Relaxed structures from a DFT study of these cases:
- a 2-atom Mn cluster on bare AlN(10-10)
- a single Mn adatom on bare AlN(10-10)
- a 3-atom Mn cluster on bare AlN(10-10)
- a 4-atom Mn cluster on bare AlN(10-10)
- a 5-atom Mn cluster on bare AlN(10-10)
- a 6-atom Mn cluster on bare AlN(10-10)

They can include metastable forms and reference structures, such as a clean host or a free molecule. Learned potentials proposed many of the starting structures, and made any amorphous part.

A slab (Al48Mn6N48, net moment 28 μB), relaxed in r2SCAN+rVV10 with the first 48 atoms held:
102
Lattice="10.556 0 0 -4.6852 8.7729 0 0 0 27.4" pbc="T T F"
N 8.3 0.931 2
N 0.482 2.393 2
N 3.22 3.856 2
N 5.958 5.318 2
N -1.861 6.78 2
N 0.877 8.242 2
Al 1.306 0.851 2.201
Al 4.044 2.313 2.201
Al 6.782 3.775 2.201
Al -1.037 5.237 2.201
Al 1.701 6.699 2.201
Al 4.439 8.161 2.201
Al 6.656 0.716 2.763
N 3.024 0.928 2.84
Al -1.162 2.178 2.763
N 5.762 2.39 2.84
Al 1.576 3.64 2.763
N -2.057 3.853 2.84
Al 4.313 5.102 2.763
N 0.681 5.315 2.84
Al -3.505 6.564 2.763
N 3.419 6.777 2.84
Al -0.767 8.026 2.763
N -4.399 8.239 2.84
N 6.92 0.221 4.64
N -0.898 1.683 4.64
N 1.84 3.146 4.64
N 4.577 4.608 4.64
N -3.241 6.07 4.64
N -0.503 7.532 4.64
Al -0.01 0.019 4.68
Al 2.728 1.482 4.68
Al 5.466 2.944 4.68
Al -2.352 4.406 4.68
Al 0.386 5.868 4.68
Al 3.124 7.33 4.68
Al 5.277 0.003 5.512
N 1.644 0.218 5.535
Al 8.015 1.465 5.512
N 4.381 1.681 5.535
Al 0.197 2.927 5.512
N 7.119 3.143 5.535
Al 2.935 4.389 5.512
N -0.699 4.605 5.535
Al 5.672 5.852 5.512
N 2.039 6.067 5.535
Al -2.146 7.314 5.512
N 4.776 7.529 5.535
Al 1.367 0.736 7.331
N 8.278 0.952 7.333
Al 4.109 2.207 7.34
N 0.473 2.411 7.311
Al 6.84 3.665 7.338
N 3.215 3.885 7.333
Al -0.981 5.133 7.334
N 5.951 5.339 7.321
Al 1.76 6.589 7.338
N -1.872 6.801 7.318
Al 4.49 8.048 7.34
N 0.863 8.259 7.321
Al 6.62 0.734 8.211
N 3.012 0.957 8.195
Al -1.163 2.208 8.192
N 5.758 2.422 8.236
Al 1.551 3.657 8.192
N -2.067 3.871 8.219
Al 4.318 5.142 8.211
N 0.67 5.333 8.22
Al -3.521 6.599 8.207
N 3.394 6.797 8.236
Al -0.787 8.059 8.208
N 6.14 8.265 8.193
N 6.9 0.195 10.046
Al 2.77 1.464 10.018
N -0.881 1.679 9.999
N 1.835 3.128 10
Al -2.327 4.391 10.023
N 4.611 4.611 10.046
Al 0.384 5.838 10.024
N -3.23 6.049 9.995
N -0.492 7.511 9.997
Al 5.852 8.749 10.015
Al 5.45 2.899 10.074
Al 3.171 7.319 10.073
Al 7.998 1.506 10.679
Al 2.91 4.428 10.677
N 1.654 0.199 10.789
Al 5.202 0.057 10.943
N 4.368 1.675 10.869
N 7.149 3.098 10.923
N -0.67 4.549 10.871
Al 5.669 5.947 10.946
N 2.058 6.018 10.922
Al -2.153 7.325 10.872
N 4.788 7.541 10.867
Al 0.218 2.887 10.991
Mn 6.8 4.06 12.639
Mn 1.469 6.836 12.649
Mn 1.345 0.756 12.692
Mn -0.98 5.128 12.742
Mn -3.302 6.546 13.357
Mn -0.859 7.837 13.353

A slab (Al48Mn6N48), relaxed in r2SCAN+rVV10 with the first 48 atoms held:
102
Lattice="10.556 0 0 -4.6852 8.7729 0 0 0 27.4" pbc="T T F"
N 8.3 0.931 2
N 0.482 2.393 2
N 3.22 3.856 2
N 5.958 5.318 2
N -1.861 6.78 2
N 0.877 8.242 2
Al 1.306 0.851 2.201
Al 4.044 2.313 2.201
Al 6.782 3.775 2.201
Al -1.037 5.237 2.201
Al 1.701 6.699 2.201
Al 4.439 8.161 2.201
Al 6.656 0.716 2.763
N 3.024 0.928 2.84
Al -1.162 2.178 2.763
N 5.762 2.39 2.84
Al 1.576 3.64 2.763
N -2.057 3.853 2.84
Al 4.313 5.102 2.763
N 0.681 5.315 2.84
Al -3.505 6.564 2.763
N 3.419 6.777 2.84
Al -0.767 8.026 2.763
N -4.399 8.239 2.84
N 6.92 0.221 4.64
N -0.898 1.683 4.64
N 1.84 3.146 4.64
N 4.577 4.608 4.64
N -3.241 6.07 4.64
N -0.503 7.532 4.64
Al -0.01 0.019 4.68
Al 2.728 1.482 4.68
Al 5.466 2.944 4.68
Al -2.352 4.406 4.68
Al 0.386 5.868 4.68
Al 3.124 7.33 4.68
Al 5.277 0.003 5.512
N 1.644 0.218 5.535
Al 8.015 1.465 5.512
N 4.381 1.681 5.535
Al 0.197 2.927 5.512
N 7.119 3.143 5.535
Al 2.935 4.389 5.512
N -0.699 4.605 5.535
Al 5.672 5.852 5.512
N 2.039 6.067 5.535
Al -2.146 7.314 5.512
N 4.776 7.529 5.535
Al 1.364 0.745 7.333
N 8.294 0.953 7.321
Al 4.099 2.199 7.344
N 0.469 2.411 7.31
Al 6.831 3.662 7.328
N 3.208 3.879 7.33
Al -0.973 5.131 7.326
N 5.942 5.338 7.323
Al 1.768 6.591 7.345
N -1.875 6.8 7.318
Al 4.495 8.053 7.338
N 0.87 8.269 7.34
Al 6.663 0.754 8.217
N 3 0.943 8.227
Al -1.17 2.206 8.206
N 5.748 2.414 8.218
Al 1.547 3.662 8.196
N -2.068 3.872 8.175
Al 4.301 5.137 8.217
N 0.666 5.342 8.21
Al 7.03 6.595 8.196
N 3.414 6.812 8.239
Al -0.794 8.049 8.197
N -4.41 8.263 8.216
N -0.872 1.669 9.992
Al 5.447 2.912 10.049
N 1.831 3.108 9.994
Al -2.346 4.393 9.951
N 4.574 4.595 10.043
Al 0.424 5.853 10.04
N 7.315 6.064 9.986
N -0.501 7.513 10.027
Al -4.673 8.766 10.015
N 6.961 0.212 10.058
Al 2.759 1.459 10.063
Al 3.132 7.282 10.088
Al 5.234 0.104 10.67
Al 2.858 4.449 10.73
N 7.126 3.143 10.803
N -0.71 4.594 10.803
N 1.666 0.169 10.929
Al 8.049 1.512 10.938
N 4.394 1.653 10.868
Al 0.189 2.948 10.941
Al 5.7 5.827 10.935
N 2.044 6.033 10.876
Al -2.155 7.283 10.897
N 4.813 7.49 10.917
Mn 1.191 0.888 12.72
Mn 7.165 3.748 12.69
Mn -1.097 4.995 12.709
Mn 4.797 8.31 12.715
Mn 9.337 2.146 13.385
Mn 0.99 3.425 13.707

A slab (Al48Mn6N48), relaxed in r2SCAN+rVV10 with the first 48 atoms held:
102
Lattice="10.556 0 0 -4.6852 8.7729 0 0 0 27.4" pbc="T T F"
N 8.3 0.931 2
N 0.482 2.393 2
N 3.22 3.856 2
N 5.958 5.318 2
N -1.861 6.78 2
N 0.877 8.242 2
Al 1.306 0.851 2.201
Al 4.044 2.313 2.201
Al 6.782 3.775 2.201
Al -1.037 5.237 2.201
Al 1.701 6.699 2.201
Al 4.439 8.161 2.201
Al 6.656 0.716 2.763
N 3.024 0.928 2.84
Al -1.162 2.178 2.763
N 5.762 2.39 2.84
Al 1.576 3.64 2.763
N -2.057 3.853 2.84
Al 4.313 5.102 2.763
N 0.681 5.315 2.84
Al -3.505 6.564 2.763
N 3.419 6.777 2.84
Al -0.767 8.026 2.763
N -4.399 8.239 2.84
N 6.92 0.221 4.64
N -0.898 1.683 4.64
N 1.84 3.146 4.64
N 4.577 4.608 4.64
N -3.241 6.07 4.64
N -0.503 7.532 4.64
Al -0.01 0.019 4.68
Al 2.728 1.482 4.68
Al 5.466 2.944 4.68
Al -2.352 4.406 4.68
Al 0.386 5.868 4.68
Al 3.124 7.33 4.68
Al 5.277 0.003 5.512
N 1.644 0.218 5.535
Al 8.015 1.465 5.512
N 4.381 1.681 5.535
Al 0.197 2.927 5.512
N 7.119 3.143 5.535
Al 2.935 4.389 5.512
N -0.699 4.605 5.535
Al 5.672 5.852 5.512
N 2.039 6.067 5.535
Al -2.146 7.314 5.512
N 4.776 7.529 5.535
Al 1.368 0.74 7.344
N 8.289 0.952 7.32
Al 4.101 2.204 7.333
N 0.472 2.42 7.34
Al 6.842 3.669 7.334
N 3.211 3.874 7.313
Al -0.982 5.123 7.348
N 5.947 5.337 7.314
Al 1.752 6.587 7.327
N -1.877 6.802 7.337
Al 4.503 8.056 7.331
N 0.867 8.263 7.317
Al 6.639 0.742 8.202
N 3.018 0.962 8.227
Al 9.364 2.205 8.204
N 5.754 2.409 8.206
Al 1.582 3.678 8.211
N 8.473 3.876 8.239
Al 4.299 5.13 8.192
N 0.671 5.338 8.219
Al 7.018 6.581 8.213
N 3.405 6.798 8.184
Al -0.771 8.064 8.201
N -4.414 8.264 8.22
N 6.918 0.214 9.992
N 9.662 1.671 10.03
Al 5.482 2.913 9.996
N 4.59 4.585 9.959
Al 0.381 5.832 10.049
N 7.298 6.041 10.049
Al 3.121 7.311 9.967
N -0.491 7.519 10.016
Al 0.027 0.01 10.054
Al 2.729 1.445 10.063
N 1.878 3.144 10.053
Al -2.327 4.383 10.089
Al 0.153 3.036 10.668
Al -2.202 7.409 10.666
N 4.772 7.521 10.818
N 1.658 0.197 10.874
Al 8.01 1.428 10.916
N 4.408 1.645 10.885
N 7.131 3.089 10.921
Al 2.986 4.428 10.944
N -0.683 4.587 10.879
Al 5.622 5.84 10.949
N 2.054 6.054 10.85
Al 0.616 8.751 10.957
Mn 4.196 2.334 12.7
Mn 6.42 3.709 12.674
Mn 1.748 6.841 12.691
Mn 4.196 7.793 12.678
Mn 4.411 5.17 13.429
Mn 4.685 3.255 15.123

A slab (Al48Mn6N48, net moment 18 μB), relaxed in r2SCAN+rVV10 with the first 48 atoms held:
102
Lattice="10.556 0 0 -4.6852 8.7729 0 0 0 27.4" pbc="T T F"
N 8.3 0.931 2
N 0.482 2.393 2
N 3.22 3.856 2
N 5.958 5.318 2
N -1.861 6.78 2
N 0.877 8.242 2
Al 1.306 0.851 2.201
Al 4.044 2.313 2.201
Al 6.782 3.775 2.201
Al -1.037 5.237 2.201
Al 1.701 6.699 2.201
Al 4.439 8.161 2.201
Al 6.656 0.716 2.763
N 3.024 0.928 2.84
Al -1.162 2.178 2.763
N 5.762 2.39 2.84
Al 1.576 3.64 2.763
N -2.057 3.853 2.84
Al 4.313 5.102 2.763
N 0.681 5.315 2.84
Al -3.505 6.564 2.763
N 3.419 6.777 2.84
Al -0.767 8.026 2.763
N -4.399 8.239 2.84
N 6.92 0.221 4.64
N -0.898 1.683 4.64
N 1.84 3.146 4.64
N 4.577 4.608 4.64
N -3.241 6.07 4.64
N -0.503 7.532 4.64
Al -0.01 0.019 4.68
Al 2.728 1.482 4.68
Al 5.466 2.944 4.68
Al -2.352 4.406 4.68
Al 0.386 5.868 4.68
Al 3.124 7.33 4.68
Al 5.277 0.003 5.512
N 1.644 0.218 5.535
Al 8.015 1.465 5.512
N 4.381 1.681 5.535
Al 0.197 2.927 5.512
N 7.119 3.143 5.535
Al 2.935 4.389 5.512
N -0.699 4.605 5.535
Al 5.672 5.852 5.512
N 2.039 6.067 5.535
Al -2.146 7.314 5.512
N 4.776 7.529 5.535
Al 1.367 0.737 7.33
N 8.279 0.953 7.332
Al 4.11 2.208 7.34
N 0.473 2.411 7.31
Al 6.842 3.666 7.338
N 3.214 3.885 7.332
Al -0.981 5.133 7.335
N 5.95 5.339 7.32
Al 1.758 6.588 7.338
N -1.872 6.8 7.318
Al 4.489 8.048 7.34
N 0.863 8.26 7.32
Al 6.621 0.735 8.21
N 3.012 0.956 8.194
Al -1.162 2.209 8.191
N 5.76 2.424 8.236
Al 1.549 3.657 8.192
N -2.065 3.873 8.223
Al 4.317 5.142 8.21
N 0.669 5.333 8.223
Al -3.521 6.598 8.205
N 3.392 6.797 8.236
Al -0.786 8.059 8.205
N 6.14 8.264 8.194
N 6.898 0.196 10.046
Al 2.768 1.472 10.013
N -0.881 1.681 9.994
N 1.832 3.13 9.994
Al -2.319 4.386 10.031
N 4.61 4.612 10.046
Al 0.384 5.829 10.031
N 7.327 6.043 9.996
N -0.488 7.507 9.996
Al 5.847 8.754 10.013
Al 5.451 2.902 10.072
Al 3.166 7.319 10.072
Al 8.001 1.505 10.678
Al 2.909 4.423 10.678
N 1.657 0.194 10.784
Al -2.153 7.328 10.843
Al 5.198 0.067 10.938
N 4.364 1.684 10.865
N 7.15 3.097 10.931
N -0.669 4.548 10.897
N 2.059 6.016 10.931
Al 5.663 5.953 10.938
N 4.783 7.546 10.865
Al 0.227 2.871 11.017
Mn 6.798 4.072 12.637
Mn 1.445 6.851 12.637
Mn 1.356 0.756 12.676
Mn -1 5.168 12.759
Mn -3.318 6.587 13.314
Mn -0.89 7.884 13.315

A slab (Al48Mn6N48), relaxed in r2SCAN+rVV10 with the first 48 atoms held:
102
Lattice="10.556 0 0 -4.6852 8.7729 0 0 0 27.4" pbc="T T F"
N 8.3 0.931 2
N 0.482 2.393 2
N 3.22 3.856 2
N 5.958 5.318 2
N -1.861 6.78 2
N 0.877 8.242 2
Al 1.306 0.851 2.201
Al 4.044 2.313 2.201
Al 6.782 3.775 2.201
Al -1.037 5.237 2.201
Al 1.701 6.699 2.201
Al 4.439 8.161 2.201
Al 6.656 0.716 2.763
N 3.024 0.928 2.84
Al -1.162 2.178 2.763
N 5.762 2.39 2.84
Al 1.576 3.64 2.763
N -2.057 3.853 2.84
Al 4.313 5.102 2.763
N 0.681 5.315 2.84
Al -3.505 6.564 2.763
N 3.419 6.777 2.84
Al -0.767 8.026 2.763
N -4.399 8.239 2.84
N 6.92 0.221 4.64
N -0.898 1.683 4.64
N 1.84 3.146 4.64
N 4.577 4.608 4.64
N -3.241 6.07 4.64
N -0.503 7.532 4.64
Al -0.01 0.019 4.68
Al 2.728 1.482 4.68
Al 5.466 2.944 4.68
Al -2.352 4.406 4.68
Al 0.386 5.868 4.68
Al 3.124 7.33 4.68
Al 5.277 0.003 5.512
N 1.644 0.218 5.535
Al 8.015 1.465 5.512
N 4.381 1.681 5.535
Al 0.197 2.927 5.512
N 7.119 3.143 5.535
Al 2.935 4.389 5.512
N -0.699 4.605 5.535
Al 5.672 5.852 5.512
N 2.039 6.067 5.535
Al -2.146 7.314 5.512
N 4.776 7.529 5.535
Al 1.364 0.745 7.335
N 8.294 0.952 7.319
Al 4.098 2.197 7.344
N 0.47 2.411 7.311
Al 6.832 3.661 7.328
N 3.207 3.878 7.33
Al -0.972 5.131 7.327
N 5.945 5.339 7.321
Al 1.766 6.59 7.345
N -1.874 6.8 7.319
Al 4.495 8.053 7.338
N 0.869 8.268 7.339
Al 6.663 0.753 8.215
N 2.999 0.945 8.232
Al -1.171 2.205 8.207
N 5.748 2.413 8.215
Al 1.545 3.66 8.199
N -2.068 3.873 8.177
Al 4.303 5.138 8.207
N 0.667 5.341 8.214
Al 7.031 6.595 8.198
N 3.413 6.811 8.236
Al -0.794 8.051 8.198
N -4.41 8.262 8.217
N -0.876 1.668 9.988
Al 5.449 2.91 10.044
N 1.83 3.11 10.004
Al -2.344 4.393 9.954
N 4.579 4.595 10.028
Al 0.421 5.85 10.046
N 7.315 6.065 9.992
N -0.497 7.515 10.028
Al -4.677 8.768 10.017
N 6.96 0.213 10.054
Al 2.756 1.46 10.072
Al 3.131 7.286 10.085
Al 5.236 0.108 10.672
Al 2.866 4.46 10.695
N 7.123 3.146 10.8
N -0.713 4.596 10.811
N 1.663 0.169 10.932
Al 8.046 1.512 10.944
N 4.396 1.657 10.869
Al 5.694 5.828 10.927
N 2.047 6.033 10.876
Al -2.153 7.291 10.888
N 4.81 7.488 10.914
Al 0.179 2.941 10.958
Mn 1.146 0.843 12.734
Mn 7.163 3.725 12.691
Mn -1.118 4.99 12.722
Mn 4.759 8.269 12.733
Mn 9.274 2.099 13.369
Mn 0.901 3.364 13.684

A slab (Al48Mn6N48), relaxed in r2SCAN+rVV10 with the first 48 atoms held:
102
Lattice="10.556 0 0 -4.6852 8.7729 0 0 0 27.4" pbc="T T F"
N 8.3 0.931 2
N 0.482 2.393 2
N 3.22 3.856 2
N 5.958 5.318 2
N -1.861 6.78 2
N 0.877 8.242 2
Al 1.306 0.851 2.201
Al 4.044 2.313 2.201
Al 6.782 3.775 2.201
Al -1.037 5.237 2.201
Al 1.701 6.699 2.201
Al 4.439 8.161 2.201
Al 6.656 0.716 2.763
N 3.024 0.928 2.84
Al -1.162 2.178 2.763
N 5.762 2.39 2.84
Al 1.576 3.64 2.763
N -2.057 3.853 2.84
Al 4.313 5.102 2.763
N 0.681 5.315 2.84
Al -3.505 6.564 2.763
N 3.419 6.777 2.84
Al -0.767 8.026 2.763
N -4.399 8.239 2.84
N 6.92 0.221 4.64
N -0.898 1.683 4.64
N 1.84 3.146 4.64
N 4.577 4.608 4.64
N -3.241 6.07 4.64
N -0.503 7.532 4.64
Al -0.01 0.019 4.68
Al 2.728 1.482 4.68
Al 5.466 2.944 4.68
Al -2.352 4.406 4.68
Al 0.386 5.868 4.68
Al 3.124 7.33 4.68
Al 5.277 0.003 5.512
N 1.644 0.218 5.535
Al 8.015 1.465 5.512
N 4.381 1.681 5.535
Al 0.197 2.927 5.512
N 7.119 3.143 5.535
Al 2.935 4.389 5.512
N -0.699 4.605 5.535
Al 5.672 5.852 5.512
N 2.039 6.067 5.535
Al -2.146 7.314 5.512
N 4.776 7.529 5.535
Al 1.362 0.746 7.328
N 8.285 0.951 7.331
Al 4.113 2.205 7.348
N 0.47 2.416 7.303
Al 6.832 3.659 7.347
N 3.213 3.876 7.317
Al -0.978 5.122 7.332
N 5.946 5.339 7.319
Al 1.761 6.593 7.339
N -1.866 6.794 7.312
Al 4.492 8.046 7.348
N 0.869 8.27 7.328
Al 6.649 0.74 8.218
N 3.019 0.944 8.209
Al -1.164 2.208 8.204
Al 1.553 3.667 8.188
N 8.482 3.873 8.211
Al 4.293 5.133 8.189
N 0.666 5.344 8.212
Al -3.508 6.604 8.189
Al -0.79 8.044 8.19
N -4.405 8.265 8.2
N 5.751 2.409 8.282
N 3.388 6.803 8.251
N 1.845 3.114 9.948
Al 2.708 1.443 10.002
N -0.864 1.674 9.981
Al -2.342 4.399 10.011
N 4.622 4.598 9.998
Al 0.4 5.856 10.022
N -3.229 6.065 9.989
N -0.5 7.535 9.999
Al 5.863 8.762 10.026
N 6.895 0.212 10.077
Al 5.507 2.934 10.135
Al 3.119 7.293 10.12
Al 5.176 0.109 10.729
Al 5.626 5.986 10.657
Al 8.064 1.457 10.844
Al 2.95 4.376 10.814
N 1.656 0.164 10.863
Al 0.217 2.942 10.948
N -0.703 4.608 10.858
N 2.022 6.017 10.931
N 4.779 7.533 10.861
N 4.325 1.706 11
N 7.184 3.134 10.957
Al -2.133 7.278 11.004
Mn 1.317 0.702 12.741
Mn 3.191 2.522 12.681
Mn 8.255 3.217 12.696
Mn -0.99 5.49 12.733
Mn 1.696 5.251 12.821
Mn 0.374 3.083 13.643

A slab (Al48Mn6N48, net moment 16 μB), relaxed in PBEsol with the first 48 atoms held:
102
Lattice="10.556 0 0 -4.6852 8.7729 0 0 0 27.4" pbc="T T F"
N 8.3 0.931 2
N 0.482 2.393 2
N 3.22 3.856 2
N 5.958 5.318 2
N -1.861 6.78 2
N 0.877 8.242 2
Al 1.306 0.851 2.201
Al 4.044 2.313 2.201
Al 6.782 3.775 2.201
Al -1.037 5.237 2.201
Al 1.701 6.699 2.201
Al 4.439 8.161 2.201
Al 6.656 0.716 2.763
N 3.024 0.928 2.84
Al -1.162 2.178 2.763
N 5.762 2.39 2.84
Al 1.576 3.64 2.763
N -2.057 3.853 2.84
Al 4.313 5.102 2.763
N 0.681 5.315 2.84
Al -3.505 6.564 2.763
N 3.419 6.777 2.84
Al -0.767 8.026 2.763
N -4.399 8.239 2.84
N 6.92 0.221 4.64
N -0.898 1.683 4.64
N 1.84 3.146 4.64
N 4.577 4.608 4.64
N -3.241 6.07 4.64
N -0.503 7.532 4.64
Al -0.01 0.019 4.68
Al 2.728 1.482 4.68
Al 5.466 2.944 4.68
Al -2.352 4.406 4.68
Al 0.386 5.868 4.68
Al 3.124 7.33 4.68
Al 5.277 0.003 5.512
N 1.644 0.218 5.535
Al 8.015 1.465 5.512
N 4.381 1.681 5.535
Al 0.197 2.927 5.512
N 7.119 3.143 5.535
Al 2.935 4.389 5.512
N -0.699 4.605 5.535
Al 5.672 5.852 5.512
N 2.039 6.067 5.535
Al -2.146 7.314 5.512
N 4.776 7.529 5.535
Al 1.366 0.738 7.338
N 8.274 0.949 7.343
N 0.471 2.413 7.32
Al 6.839 3.663 7.342
N 3.22 3.887 7.343
Al -0.981 5.132 7.338
N 5.948 5.339 7.318
Al 1.763 6.589 7.342
N -1.873 6.803 7.314
N 0.865 8.262 7.319
Al 4.112 2.206 7.352
Al 4.489 8.046 7.352
Al 6.615 0.728 8.236
N 3.003 0.963 8.219
Al -1.165 2.197 8.201
Al 1.561 3.653 8.201
N -2.063 3.864 8.227
Al 4.326 5.143 8.236
N 0.675 5.327 8.226
Al -3.526 6.603 8.201
Al -0.788 8.066 8.201
N -4.416 8.275 8.219
N 5.759 2.424 8.252
N 3.393 6.797 8.251
N -0.87 1.669 10.033
N 1.835 3.114 10.033
Al 8.204 4.396 10.021
Al 0.394 5.863 10.021
N 7.314 6.048 9.969
N -0.484 7.521 9.969
N 6.885 0.183 10.072
Al 2.786 1.449 10.06
Al 5.454 2.895 10.098
N 4.629 4.616 10.072
Al 3.171 7.313 10.098
Al 5.856 8.726 10.06
Al 7.995 1.481 10.707
Al 2.932 4.415 10.707
N 1.663 0.181 10.857
N 4.374 1.685 10.912
Al 0.188 2.943 10.912
N 7.161 3.089 10.941
N -0.687 4.582 10.869
N 2.06 6.002 10.941
Al -2.112 7.251 10.862
N 4.777 7.538 10.912
Al 5.177 0.036 11.011
Al 5.701 5.954 11.011
Mn 6.903 4.075 12.607
Mn 1.384 6.765 12.607
Mn 1.713 0.088 12.745
Mn -0.991 5.151 12.692
Mn -3.105 6.476 13.275
Mn -0.917 7.645 13.275

A slab (Al48Mn6N48, net moment 16 μB), relaxed in rev-vdW-DF2 with the first 48 atoms held:
102
Lattice="10.556 0 0 -4.6852 8.7729 0 0 0 27.4" pbc="T T F"
N 8.3 0.931 2
N 0.482 2.393 2
N 3.22 3.856 2
N 5.958 5.318 2
N -1.861 6.78 2
N 0.877 8.242 2
Al 1.306 0.851 2.201
Al 4.044 2.313 2.201
Al 6.782 3.775 2.201
Al -1.037 5.237 2.201
Al 1.701 6.699 2.201
Al 4.439 8.161 2.201
Al 6.656 0.716 2.763
N 3.024 0.928 2.84
Al -1.162 2.178 2.763
N 5.762 2.39 2.84
Al 1.576 3.64 2.763
N -2.057 3.853 2.84
Al 4.313 5.102 2.763
N 0.681 5.315 2.84
Al -3.505 6.564 2.763
N 3.419 6.777 2.84
Al -0.767 8.026 2.763
N -4.399 8.239 2.84
N 6.92 0.221 4.64
N -0.898 1.683 4.64
N 1.84 3.146 4.64
N 4.577 4.608 4.64
N -3.241 6.07 4.64
N -0.503 7.532 4.64
Al -0.01 0.019 4.68
Al 2.728 1.482 4.68
Al 5.466 2.944 4.68
Al -2.352 4.406 4.68
Al 0.386 5.868 4.68
Al 3.124 7.33 4.68
Al 5.277 0.003 5.512
N 1.644 0.218 5.535
Al 8.015 1.465 5.512
N 4.381 1.681 5.535
Al 0.197 2.927 5.512
N 7.119 3.143 5.535
Al 2.935 4.389 5.512
N -0.699 4.605 5.535
Al 5.672 5.852 5.512
N 2.039 6.067 5.535
Al -2.146 7.314 5.512
N 4.776 7.529 5.535
Al 1.367 0.737 7.341
N 8.278 0.954 7.345
N 0.472 2.412 7.323
N 3.213 3.886 7.345
Al -0.979 5.13 7.346
N 5.946 5.338 7.329
N -1.872 6.801 7.321
N 0.867 8.262 7.329
Al 4.113 2.208 7.353
Al 6.842 3.662 7.353
Al 1.762 6.586 7.353
Al 4.487 8.046 7.353
Al 6.625 0.732 8.241
N 3.01 0.961 8.217
Al -1.16 2.203 8.221
Al 1.553 3.652 8.221
N -2.063 3.87 8.246
Al 4.317 5.137 8.241
N 0.67 5.329 8.246
Al -3.522 6.598 8.217
Al -0.786 8.059 8.217
N 6.137 8.268 8.217
N 5.758 2.423 8.27
N 3.394 6.798 8.27
Al 2.778 1.469 10.047
N -0.876 1.683 10.043
N 1.828 3.127 10.043
N 7.326 6.044 10
N -0.487 7.508 10
Al 5.844 8.744 10.047
N 6.905 0.194 10.088
Al 5.451 2.893 10.124
Al -2.324 4.387 10.056
N 4.608 4.606 10.087
Al 0.386 5.834 10.056
Al 3.175 7.314 10.124
Al 8.003 1.505 10.747
Al 2.909 4.422 10.747
N 1.659 0.189 10.809
N 4.369 1.662 10.926
Al -2.135 7.294 10.896
N 4.799 7.529 10.926
Al 5.2 0.033 10.981
N 7.149 3.108 10.982
N -0.675 4.56 10.953
Al 5.691 5.933 10.981
N 2.051 6.023 10.982
Al 0.229 2.867 11.085
Mn 1.488 0.509 12.705
Mn 6.879 4.126 12.666
Mn -1.056 5.273 12.73
Mn 1.355 6.813 12.666
Mn -3.214 6.626 13.324
Mn -0.98 7.819 13.324

A slab (Al48Mn6N48), relaxed in PBEsol with the first 48 atoms held:
102
Lattice="10.556 0 0 -4.6852 8.7729 0 0 0 27.4" pbc="T T F"
N 8.3 0.931 2
N 0.482 2.393 2
N 3.22 3.856 2
N 5.958 5.318 2
N -1.861 6.78 2
N 0.877 8.242 2
Al 1.306 0.851 2.201
Al 4.044 2.313 2.201
Al 6.782 3.775 2.201
Al -1.037 5.237 2.201
Al 1.701 6.699 2.201
Al 4.439 8.161 2.201
Al 6.656 0.716 2.763
N 3.024 0.928 2.84
Al -1.162 2.178 2.763
N 5.762 2.39 2.84
Al 1.576 3.64 2.763
N -2.057 3.853 2.84
Al 4.313 5.102 2.763
N 0.681 5.315 2.84
Al -3.505 6.564 2.763
N 3.419 6.777 2.84
Al -0.767 8.026 2.763
N -4.399 8.239 2.84
N 6.92 0.221 4.64
N -0.898 1.683 4.64
N 1.84 3.146 4.64
N 4.577 4.608 4.64
N -3.241 6.07 4.64
N -0.503 7.532 4.64
Al -0.01 0.019 4.68
Al 2.728 1.482 4.68
Al 5.466 2.944 4.68
Al -2.352 4.406 4.68
Al 0.386 5.868 4.68
Al 3.124 7.33 4.68
Al 5.277 0.003 5.512
N 1.644 0.218 5.535
Al 8.015 1.465 5.512
N 4.381 1.681 5.535
Al 0.197 2.927 5.512
N 7.119 3.143 5.535
Al 2.935 4.389 5.512
N -0.699 4.605 5.535
Al 5.672 5.852 5.512
N 2.039 6.067 5.535
Al -2.146 7.314 5.512
N 4.776 7.529 5.535
Al 1.362 0.746 7.334
N 8.28 0.95 7.336
N 0.469 2.416 7.302
N 3.216 3.878 7.322
Al -0.979 5.121 7.336
N 5.944 5.342 7.326
Al 1.766 6.599 7.34
N -1.865 6.795 7.317
N 0.871 8.275 7.335
Al 4.116 2.204 7.358
Al 6.826 3.655 7.352
Al 4.491 8.045 7.358
Al 6.65 0.739 8.246
N 3.02 0.942 8.219
Al -1.165 2.204 8.209
Al 1.552 3.665 8.19
N 8.475 3.87 8.213
Al 4.295 5.134 8.207
N 0.671 5.348 8.209
Al -3.506 6.604 8.201
Al -0.786 8.044 8.202
N -4.404 8.264 8.214
N 5.749 2.41 8.311
N 3.385 6.807 8.274
N 1.843 3.101 9.946
Al 2.713 1.432 10.016
N -0.855 1.662 9.977
Al 8.189 4.393 10.009
N 4.628 4.597 10.022
Al 0.421 5.875 10.013
N -3.23 6.068 10.008
N -0.493 7.546 10.015
Al 5.866 8.751 10.046
N 6.894 0.221 10.119
Al 5.514 2.931 10.175
Al 3.111 7.291 10.152
Al 5.623 5.995 10.683
Al 5.169 0.117 10.781
Al 2.951 4.364 10.822
N -0.695 4.599 10.783
N 1.67 0.132 10.899
Al 8.095 1.455 10.892
N 4.769 7.543 10.899
Al 0.22 2.919 10.965
N 7.193 3.138 11.012
N 2.018 6.002 10.968
N 4.308 1.724 11.059
Al -2.097 7.229 11.053
Mn 1.394 0.898 12.629
Mn 3.058 2.537 12.608
Mn 8.364 3.261 12.641
Mn -0.866 5.25 12.599
Mn 1.567 5.103 12.752
Mn 0.37 3.059 13.568
